Relaxed structures from a DFT study of these cases, among others:
- gaseous Al(CH3)3
- the reaction Al(CH3)2* + F* + CH4(g) → Al(CH3)3* + HF(g) at a top Al atom (originally bonded to 3 F and 3 O) on fluorinated α-Al2O3(0001), with 10.2 F per nm²
- the reaction Al(CH3)3* → Al vacancy + Al(CH3)3(g) at a top Al atom (originally bonded to 3 F and 3 O) on fluorinated α-Al2O3(0001), with 10.2 F per nm²
- the reaction Al* + 3 F* → Al vacancy + AlF3(g) at a top Al atom (originally bonded to 3 F and 3 O) on fluorinated α-Al2O3(0001), with 10.2 F per nm²
- the reaction Al* + 3 F* + 3 CH4(g) → Al vacancy + Al(CH3)3(g) + 3 HF(g) at a top Al atom (originally bonded to 3 F and 3 O) on fluorinated α-Al2O3(0001), with 10.2 F per nm²
- the reaction Al(CH3)2* + F* + Al(CH3)3(g) → Al(CH3)3* + AlF(CH3)2(g) at a top Al atom (originally bonded to 3 F and 3 O) on fluorinated α-Al2O3(0001), with 10.2 F per nm²
- the reaction Al* + 3 F* + 2 Al(CH3)3(g) → Al vacancy + 3 AlF(CH3)2(g) at a top Al atom (originally bonded to 3 F and 3 O) on fluorinated α-Al2O3(0001), with 10.2 F per nm²
- a top Al atom (originally bonded to 3 F and 3 O) carrying 2 CH3 (the surface has 2 F fewer) on fluorinated α-Al2O3(0001), with 10.2 F per nm²

They can include metastable forms and reference structures, such as a clean host or a free molecule. Learned potentials proposed many of the starting structures, and made any amorphous part.

A slab (Al56C3F25H9O70), relaxed in r2SCAN+rVV10 with the first 42 atoms held:
163
Lattice="12.5758 0 0 -6.2879 10.891 0 0 0 30" pbc="T T F"
F 8.126 1.446 6.001
F 3.639 3.002 6.001
F -0.848 4.56 6
F 7.23 6.113 6.001
F 2.74 7.672 6
F -1.755 9.225 6
F 6.331 10.783 6
Al 0.031 0.167 7.603
Al 8.114 1.724 7.604
Al 3.624 3.28 7.603
Al -0.867 4.836 7.604
Al 7.217 6.391 7.604
Al 2.726 7.947 7.604
Al -1.766 9.503 7.603
F 8.436 0.029 8.319
F 3.944 1.584 8.319
F -0.547 3.14 8.318
F 7.538 4.697 8.318
F 3.046 6.253 8.318
F -1.445 7.808 8.318
F 6.639 9.364 8.318
O 11.106 0.622 8.385
O 1.325 1.072 8.357
O 6.614 2.178 8.385
O 9.409 2.628 8.357
O 2.123 3.734 8.385
O 4.918 4.184 8.357
O -2.368 5.29 8.385
O 0.427 5.74 8.357
O 5.716 6.846 8.385
O -4.065 7.295 8.357
O 1.225 8.402 8.385
O 4.02 8.852 8.357
O -3.267 9.957 8.384
O -0.472 10.407 8.357
Al 5.508 1.033 9.221
Al 1.017 2.589 9.221
Al 9.102 4.145 9.221
Al 4.61 5.701 9.221
Al 0.118 7.257 9.221
Al -4.372 8.813 9.221
Al 3.712 10.369 9.221
Al 2.659 0.476 9.544
Al 10.75 2.027 9.546
Al 1.765 5.131 9.541
Al -2.731 6.688 9.543
Al 5.37 8.254 9.535
Al 0.868 9.813 9.535
Al 6.253 3.58 9.55
O 4.294 0.117 10.459
O 6.817 0.522 10.49
O 9.612 0.9 10.466
O -0.206 1.674 10.458
O 2.326 2.088 10.476
O 5.118 2.457 10.483
O 7.874 3.227 10.468
O 10.402 3.642 10.488
O 0.624 4.018 10.474
O 3.389 4.785 10.462
O 5.918 5.199 10.485
O 8.714 5.566 10.478
O -1.098 6.328 10.475
O 1.421 6.754 10.491
O 4.233 7.133 10.465
O 6.992 7.882 10.462
O -3.059 8.295 10.479
O -0.268 8.684 10.478
O 2.496 9.437 10.467
O 5.014 9.861 10.489
O -4.759 10.234 10.46
Al 0.019 0.023 11.317
Al 8.096 1.578 11.3
Al 3.592 3.121 11.319
Al -0.893 4.659 11.308
Al 7.204 6.229 11.308
Al 2.728 7.785 11.258
Al -1.801 9.358 11.266
Al 5.353 1.067 11.845
Al 0.867 2.592 11.828
Al 8.959 4.147 11.84
Al 4.5 5.684 11.81
Al -0.019 7.234 11.802
Al -4.501 8.812 11.816
Al 3.627 10.387 11.805
O 8.384 0.114 12.618
O 11.189 0.497 12.642
O 1.1 0.959 12.614
O 9.189 2.502 12.635
O 2.18 3.616 12.625
O 4.699 4.051 12.627
O 2.978 6.371 12.623
O 5.765 6.741 12.628
O 1.276 8.296 12.64
O 6.558 9.465 12.602
O -3.183 9.839 12.588
O 3.845 1.665 12.679
O 6.688 2.026 12.666
O -0.64 3.244 12.678
O 7.448 4.8 12.684
O -2.314 5.195 12.656
O 0.214 5.601 12.662
O 8.303 7.153 12.654
O -1.495 7.907 12.672
O 3.779 8.733 12.7
O -0.707 10.278 12.659
Al 0.911 9.921 13.37
Al 1.86 5.203 13.539
Al 2.625 0.543 13.65
Al -2.666 6.795 13.599
Al 5.476 8.359 13.563
Al 10.772 2.06 13.7
Al 6.283 3.642 13.668
Al 2.624 7.764 13.841
Al -1.931 9.334 13.845
Al 12.572 0 13.935
Al 8.073 1.596 13.909
Al 3.546 3.086 13.925
Al -1 4.654 13.895
Al 7.082 6.232 13.903
F 6.96 0.326 14.639
F 5.083 2.729 14.741
O 3.172 4.65 14.741
O 1.52 6.644 14.693
O 6.781 7.76 14.742
O -2.983 8.211 14.744
O 5.101 9.739 14.742
O -4.762 10.409 14.731
F -2.21 10.815 14.722
O 9.547 1.069 14.801
O -0.393 1.523 14.802
O 2.413 2.005 14.772
O 7.663 3.079 14.796
O 10.478 3.57 14.776
F 0.575 4.135 14.817
O 5.976 5.135 14.782
F 8.662 5.684 14.834
O -1.282 6.189 14.819
F 4.128 7.258 14.814
F -0.343 8.831 14.827
O 2.198 9.266 14.904
Al 0.031 7.13 15.404
Al -4.532 8.806 15.427
Al 3.637 10.377 15.355
Al 0.907 2.421 15.518
Al 8.963 3.972 15.524
Al 4.453 5.55 15.495
Al 1.489 9.425 16.603
F 0.849 2.762 17.126
F 4.266 5.916 17.094
F -4.528 8.792 17.083
H -0.765 10.507 17.099
F 8.959 4.183 17.153
H 6.825 0.785 17.268
C 0.663 7.511 17.294
H 4.484 9.906 17.316
H 0.6 6.403 17.353
C 3.389 10.036 17.382
C 0.26 10.636 17.454
H 1.686 7.542 17.714
H 9.497 0.063 17.942
H -0.034 7.883 18.044
H 3.191 9.204 18.078
H 0.254 10.488 18.539

A slab (Al56C3F25H9O70), relaxed in r2SCAN+rVV10 with the first 42 atoms held:
163
Lattice="12.5758 0 0 -6.2879 10.891 0 0 0 30" pbc="T T F"
F 8.126 1.446 6.001
F 3.639 3.002 6.001
F -0.848 4.56 6
F 7.23 6.113 6.001
F 2.74 7.672 6
F -1.755 9.225 6
F 6.331 10.783 6
Al 0.031 0.167 7.603
Al 8.114 1.724 7.604
Al 3.624 3.28 7.603
Al -0.867 4.836 7.604
Al 7.217 6.391 7.604
Al 2.726 7.947 7.604
Al -1.766 9.503 7.603
F 8.436 0.029 8.319
F 3.944 1.584 8.319
F -0.547 3.14 8.318
F 7.538 4.697 8.318
F 3.046 6.253 8.318
F -1.445 7.808 8.318
F 6.639 9.364 8.318
O 11.106 0.622 8.385
O 1.325 1.072 8.357
O 6.614 2.178 8.385
O 9.409 2.628 8.357
O 2.123 3.734 8.385
O 4.918 4.184 8.357
O -2.368 5.29 8.385
O 0.427 5.74 8.357
O 5.716 6.846 8.385
O -4.065 7.295 8.357
O 1.225 8.402 8.385
O 4.02 8.852 8.357
O -3.267 9.957 8.384
O -0.472 10.407 8.357
Al 5.508 1.033 9.221
Al 1.017 2.589 9.221
Al 9.102 4.145 9.221
Al 4.61 5.701 9.221
Al 0.118 7.257 9.221
Al -4.372 8.813 9.221
Al 3.712 10.369 9.221
Al 2.659 0.476 9.544
Al 10.75 2.027 9.546
Al 1.765 5.131 9.541
Al -2.731 6.688 9.542
Al 5.37 8.254 9.535
Al 0.868 9.813 9.535
Al 6.253 3.58 9.55
O 4.294 0.117 10.459
O 6.817 0.522 10.49
O 9.612 0.901 10.466
O -0.206 1.673 10.459
O 2.326 2.088 10.476
O 5.118 2.457 10.483
O 7.874 3.227 10.469
O 10.402 3.642 10.488
O 0.624 4.018 10.473
O 3.389 4.785 10.462
O 5.918 5.199 10.486
O 8.714 5.566 10.478
O -1.098 6.328 10.474
O 1.421 6.754 10.491
O 4.233 7.133 10.465
O 6.992 7.882 10.462
O -3.059 8.295 10.479
O -0.267 8.684 10.477
O 2.496 9.437 10.467
O 5.014 9.862 10.489
O -4.76 10.234 10.461
Al 0.019 0.022 11.318
Al 8.096 1.579 11.301
Al 3.592 3.121 11.319
Al -0.893 4.659 11.308
Al 7.204 6.23 11.307
Al 2.728 7.785 11.258
Al -1.8 9.358 11.265
Al 5.352 1.067 11.845
Al 0.867 2.592 11.828
Al 8.959 4.147 11.84
Al 4.5 5.684 11.81
Al -0.019 7.234 11.801
Al -4.501 8.812 11.816
Al 3.627 10.387 11.806
O 8.384 0.115 12.618
O 11.189 0.497 12.643
O 1.1 0.959 12.616
O 9.19 2.502 12.635
O 2.18 3.615 12.626
O 4.699 4.051 12.628
O 2.978 6.371 12.623
O 5.765 6.741 12.628
O 1.276 8.296 12.639
O 6.558 9.465 12.603
O -3.183 9.839 12.588
O 3.844 1.665 12.68
O 6.688 2.026 12.667
O -0.64 3.244 12.678
O 7.447 4.8 12.684
O -2.314 5.195 12.655
O 0.214 5.601 12.661
O 8.302 7.153 12.653
O -1.494 7.907 12.671
O 3.779 8.734 12.7
O -0.707 10.278 12.659
Al 0.912 9.921 13.369
Al 1.86 5.203 13.538
Al -2.665 6.795 13.598
Al 5.476 8.359 13.565
Al 2.625 0.543 13.651
Al 10.772 2.06 13.7
Al 6.283 3.643 13.668
Al 2.624 7.765 13.841
Al -1.93 9.334 13.843
Al 12.572 -0.001 13.938
Al 8.073 1.597 13.91
Al 3.545 3.086 13.926
Al -0.999 4.654 13.894
Al 7.082 6.232 13.903
F 6.96 0.326 14.639
F 5.083 2.729 14.742
O 3.172 4.65 14.741
O 1.521 6.645 14.693
O 6.782 7.76 14.742
O -2.979 8.21 14.743
O 5.1 9.738 14.744
O -4.761 10.408 14.733
F -2.21 10.815 14.721
O 9.547 1.069 14.801
O -0.393 1.523 14.803
O 2.412 2.005 14.774
O 7.663 3.08 14.796
O 10.479 3.57 14.776
F 0.576 4.137 14.814
O 5.977 5.135 14.782
F 8.663 5.685 14.831
O -1.282 6.189 14.818
F 4.129 7.259 14.814
F -0.344 8.832 14.825
O 2.197 9.266 14.903
Al 0.03 7.131 15.402
Al -4.528 8.804 15.426
Al 3.635 10.377 15.356
Al 0.906 2.425 15.518
Al 8.962 3.975 15.523
Al 4.452 5.551 15.495
Al 1.483 9.427 16.602
F 0.841 2.775 17.124
F 4.261 5.917 17.093
F -4.508 8.781 17.082
H -0.769 10.519 17.086
F 8.958 4.192 17.151
H 6.827 0.789 17.268
H 0.599 6.407 17.347
C 0.661 7.515 17.292
H 4.48 9.946 17.317
C 3.38 10.035 17.383
C 0.254 10.641 17.449
H 1.684 7.545 17.714
H 9.461 0.044 17.964
H -0.036 7.884 18.043
H 3.214 9.178 18.056
H 0.24 10.489 18.533

A slab (Al56C3F25H9O70), relaxed in r2SCAN+rVV10 with the first 42 atoms held:
163
Lattice="12.5758 0 0 -6.2879 10.891 0 0 0 30" pbc="T T F"
F 8.126 1.446 6.001
F 3.639 3.002 6.001
F -0.848 4.56 6
F 7.23 6.113 6.001
F 2.74 7.672 6
F -1.755 9.225 6
F 6.331 10.783 6
Al 0.031 0.167 7.603
Al 8.114 1.724 7.604
Al 3.624 3.28 7.603
Al -0.867 4.836 7.604
Al 7.217 6.391 7.604
Al 2.726 7.947 7.604
Al -1.766 9.503 7.603
F 8.436 0.029 8.319
F 3.944 1.584 8.319
F -0.547 3.14 8.318
F 7.538 4.697 8.318
F 3.046 6.253 8.318
F -1.445 7.808 8.318
F 6.639 9.364 8.318
O 11.106 0.622 8.385
O 1.325 1.072 8.357
O 6.614 2.178 8.385
O 9.409 2.628 8.357
O 2.123 3.734 8.385
O 4.918 4.184 8.357
O -2.368 5.29 8.385
O 0.427 5.74 8.357
O 5.716 6.846 8.385
O -4.065 7.295 8.357
O 1.225 8.402 8.385
O 4.02 8.852 8.357
O -3.267 9.957 8.384
O -0.472 10.407 8.357
Al 5.508 1.033 9.221
Al 1.017 2.589 9.221
Al 9.102 4.145 9.221
Al 4.61 5.701 9.221
Al 0.118 7.257 9.221
Al -4.372 8.813 9.221
Al 3.712 10.369 9.221
Al 2.659 0.476 9.544
Al 10.75 2.027 9.546
Al 1.765 5.131 9.541
Al -2.731 6.688 9.542
Al 5.37 8.254 9.535
Al 0.868 9.812 9.535
Al 6.253 3.58 9.55
O 4.294 0.117 10.46
O 6.817 0.522 10.49
O 9.612 0.901 10.466
O -0.206 1.673 10.459
O 2.326 2.088 10.476
O 5.118 2.457 10.483
O 7.874 3.227 10.469
O 10.402 3.642 10.488
O 0.624 4.018 10.473
O 3.389 4.785 10.462
O 5.918 5.199 10.485
O 8.714 5.566 10.478
O -1.098 6.329 10.474
O 1.421 6.754 10.491
O 4.233 7.133 10.464
O 6.992 7.882 10.462
O -3.059 8.295 10.479
O -0.267 8.684 10.478
O 2.496 9.437 10.467
O 5.014 9.862 10.489
O -4.759 10.234 10.461
Al 0.019 0.022 11.318
Al 8.096 1.578 11.301
Al 3.592 3.121 11.319
Al -0.893 4.659 11.308
Al 7.204 6.23 11.307
Al 2.728 7.785 11.257
Al -1.8 9.358 11.266
Al 5.352 1.067 11.845
Al 0.867 2.592 11.828
Al 8.959 4.147 11.84
Al 4.5 5.684 11.81
Al -0.019 7.235 11.802
Al -4.501 8.812 11.816
Al 3.628 10.387 11.806
O 8.384 0.115 12.618
O 11.189 0.497 12.643
O 1.101 0.959 12.615
O 9.189 2.502 12.635
O 2.18 3.615 12.625
O 4.698 4.051 12.628
O 2.978 6.371 12.622
O 5.765 6.74 12.627
O 1.276 8.296 12.639
O 6.558 9.465 12.603
O -3.182 9.838 12.589
O 3.845 1.665 12.68
O 6.688 2.026 12.667
O -0.64 3.245 12.678
O 7.447 4.799 12.685
O -2.315 5.195 12.656
O 0.213 5.601 12.66
O 8.302 7.153 12.653
O -1.494 7.907 12.673
O 3.779 8.733 12.7
O -0.707 10.277 12.66
Al 0.912 9.921 13.369
Al 1.859 5.203 13.537
Al -2.666 6.795 13.6
Al 5.476 8.359 13.564
Al 2.625 0.543 13.651
Al 10.772 2.06 13.7
Al 6.282 3.642 13.669
Al 2.624 7.765 13.841
Al -1.93 9.334 13.845
Al 12.573 -0.001 13.938
Al 8.074 1.596 13.91
Al 3.545 3.086 13.925
Al -1 4.655 13.895
Al 7.081 6.231 13.902
F 6.961 0.325 14.639
F 5.083 2.729 14.742
O 3.171 4.65 14.74
O 1.52 6.644 14.69
O 6.781 7.759 14.741
O -2.98 8.21 14.746
O 5.101 9.738 14.743
O -4.761 10.408 14.732
F -2.21 10.815 14.722
O 9.547 1.069 14.801
O -0.393 1.524 14.803
O 2.412 2.005 14.774
O 7.663 3.079 14.796
O 10.479 3.571 14.777
F 0.576 4.138 14.813
O 5.976 5.135 14.783
F 8.662 5.685 14.832
O -1.282 6.189 14.82
F 4.129 7.258 14.814
F -0.345 8.83 14.83
O 2.199 9.266 14.902
Al 0.032 7.129 15.405
Al -4.532 8.804 15.425
Al 3.636 10.376 15.355
Al 0.906 2.426 15.517
Al 8.962 3.975 15.523
Al 4.451 5.551 15.494
Al 1.49 9.423 16.604
F 0.839 2.782 17.122
F 4.254 5.918 17.092
F -4.535 8.781 17.081
H -0.765 10.506 17.089
F 8.956 4.193 17.151
H 6.824 0.783 17.264
H 0.623 6.394 17.34
C 0.707 7.5 17.286
H 4.479 9.899 17.326
C 3.385 10.041 17.382
C 0.258 10.634 17.45
H 1.756 7.502 17.645
H 9.497 0.076 17.932
H 0.062 7.872 18.081
H 3.172 9.221 18.088
H 0.246 10.486 18.534
